Relaxed structures: Ba8AgAs5

One point defect at a time was put into Ba8AgAs5: Ag-on-As antisite (site 1 of 2); Ag-on-As antisite (site 2 of 2); Ba vacancy (site 2 of 2). The perfect cell has 28 atoms. Its lattice was held, and the atoms relaxed.

Ba8AgAs5 (I-4), relaxed in PBEsol:
{"group": "I-4", "cell": {"a": 9.888, "c": 9.811}, "sites": [["Ag", "2a", 0, 0, 0], ["As", "2c", 0, 0.5, 0.25], ["As", "8g", 0.1313, 0.2545, 0.6262], ["Ba", "8g", 0.0678, 0.1875, 0.3137], ["Ba", "8g", 0.0794, 0.3339, 0.9434]]}

A neutral Ag-on-As antisite (site 1 of 2) in Ba8AgAs5 (I-4), 28-atom cell, spin-polarized, relaxed in r2SCAN:
{"group": "P-4", "cell": {"a": 10.067, "c": 9.981}, "sites": [["Ag", "1c", 0.5, 0.5, 0], ["Ag", "2g", 0, 0.5, 0.2528], ["As", "1b", 0, 0, 0.5], ["As", "4h", 0.1312, 0.7464, 0.8803], ["As", "4h", 0.2578, 0.3669, 0.6296], ["Ba", "4h", 0.065, 0.6885, 0.5667], ["Ba", "4h", 0.0703, 0.8267, 0.1945], ["Ba", "4h", 0.176, 0.422, 0.9365], ["Ba", "4h", 0.3258, 0.4202, 0.3183]]}

A neutral Ag-on-As antisite (site 1 of 2) in Ba8AgAs5 (I-4), 28-atom cell, spin-polarized, relaxed in PBEsol:
{"group": "P-4", "cell": {"a": 9.888, "c": 9.811}, "sites": [["Ag", "1c", 0.5, 0.5, 0], ["Ag", "2g", 0, 0.5, 0.2517], ["As", "1b", 0, 0, 0.5], ["As", "4h", 0.1291, 0.7462, 0.88], ["As", "4h", 0.2573, 0.3683, 0.6287], ["Ba", "4h", 0.0668, 0.6864, 0.5645], ["Ba", "4h", 0.0717, 0.8279, 0.196], ["Ba", "4h", 0.1751, 0.4208, 0.938], ["Ba", "4h", 0.3266, 0.4194, 0.3156]]}

A neutral Ag-on-As antisite (site 2 of 2) in Ba8AgAs5 (I-4), 28-atom cell, spin-polarized, relaxed in r2SCAN:
28
Lattice="0 0 9.9813 -10.0665 0 0 0 -10.0665 0" pbc="T T T"
Ag -9.987 -0.185 0.021
Ba -9.384 -6.909 0.539
Ba -0.836 -3.426 0.475
As -2.494 -6.353 1.268
Ag -7.581 -3.703 1.329
Ba -5.697 -6.949 1.861
Ba -4.195 -3.1 1.906
As -5.027 0 2.503
Ba -1.908 -9.403 3.143
Ba -8.159 -0.591 3.2
As -8.741 -7.451 3.711
As -1.255 -2.568 3.672
Ba -1.722 -5.815 4.401
Ba -8.451 -4.231 4.512
Ag -5.128 -4.959 4.892
Ba -5.761 -8.318 5.591
Ba -4.327 -1.723 5.565
As -2.541 -8.784 6.254
As -7.533 -1.277 6.296
Ba -9.381 -8.162 6.819
Ba -0.703 -1.873 6.838
As -10.056 -5.024 7.49
Ba -3.168 -5.738 8.107
Ba -6.936 -4.327 8.111
As -6.351 -7.529 8.723
As -3.746 -2.507 8.733
Ba -3.277 -9.31 9.407
Ba -6.652 -0.651 9.381

A neutral Ag-on-As antisite (site 2 of 2) in Ba8AgAs5 (I-4), 28-atom cell, spin-polarized, relaxed in PBEsol:
28
Lattice="0 0 9.8106 -9.8883 0 0 0 -9.8883 0" pbc="T T T"
Ag -9.841 -0.15 0.014
Ba -0.849 -3.354 0.446
Ba -9.198 -6.773 0.524
As -2.44 -6.237 1.241
Ag -7.445 -3.597 1.299
Ba -5.585 -6.829 1.849
Ba -4.112 -3.082 1.895
As -4.952 -0.021 2.461
Ba -1.866 -9.217 3.065
Ba -8.062 -0.579 3.125
As -1.226 -2.511 3.606
As -8.581 -7.299 3.654
Ba -1.679 -5.717 4.337
Ba -8.299 -4.127 4.461
Ag -5.036 -4.893 4.827
Ba -5.68 -8.187 5.476
Ba -4.225 -1.683 5.457
As -2.494 -8.629 6.145
As -7.394 -1.245 6.172
Ba -9.201 -8.043 6.725
Ba -0.695 -1.831 6.74
As -9.867 -4.939 7.365
Ba -6.77 -4.244 7.945
Ba -3.112 -5.666 7.95
As -6.223 -7.401 8.576
As -3.698 -2.48 8.584
Ba -6.559 -0.661 9.245
Ba -3.235 -9.155 9.258

A neutral Ba vacancy (site 2 of 2) in Ba8AgAs5 (I-4), 28-atom cell, relaxed in r2SCAN:
27
Lattice="0 0 9.9813 -10.0665 0 0 0 -10.0665 0" pbc="T T T"
Ba -9.463 -6.776 0.597
Ba -1.054 -3.572 0.654
As -2.681 -6.557 1.308
As -7.839 -3.932 1.46
Ba -5.932 -6.96 1.906
Ba -4.661 -3.068 1.876
As -5.163 -10.053 2.793
Ba -8.222 -0.762 2.984
Ba -2.078 -9.435 3.321
As -9.005 -7.636 3.715
As -1.582 -2.624 3.748
Ba -1.963 -5.838 4.411
Ba -8.639 -4.36 4.548
Ag -5.266 -5.007 5.077
Ba -6.012 -8.347 5.54
Ba -4.474 -1.7 5.71
As -7.775 -1.428 6.21
As -2.786 -8.833 6.442
Ba -9.657 -8.117 6.797
Ba -0.935 -1.969 6.848
As -0.181 -5.057 7.537
Ag -7.257 -10.038 8.187
Ba -3.297 -5.886 8.204
Ba -7.128 -4.037 8.335
As -6.718 -7.616 8.792
As -3.739 -2.649 8.788
Ba -4.065 -9.539 9.521

A neutral Ba vacancy (site 2 of 2) in Ba8AgAs5 (I-4), 28-atom cell, relaxed in PBEsol:
27
Lattice="0 0 9.8106 -9.8883 0 0 0 -9.8883 0" pbc="T T T"
Ba -9.299 -6.664 0.568
Ba -1.046 -3.509 0.639
As -2.64 -6.426 1.285
As -7.71 -3.88 1.427
Ba -5.835 -6.818 1.886
Ba -4.57 -3.044 1.866
As -5.067 -9.874 2.747
Ba -8.09 -0.751 2.9
Ba -2.017 -9.268 3.253
As -8.856 -7.501 3.651
As -1.554 -2.579 3.696
Ba -1.929 -5.758 4.362
Ba -8.498 -4.269 4.483
Ag -5.179 -4.908 4.988
Ba -5.915 -8.188 5.434
Ba -4.398 -1.668 5.603
As -7.652 -1.386 6.083
As -2.731 -8.685 6.325
Ba -9.466 -8.004 6.693
Ba -0.933 -1.915 6.749
As -0.184 -4.973 7.412
Ba -3.269 -5.781 8.049
Ag -7.083 -9.883 8.069
Ba -6.989 -3.971 8.17
As -6.572 -7.465 8.639
As -3.694 -2.594 8.641
Ba -3.958 -9.345 9.376
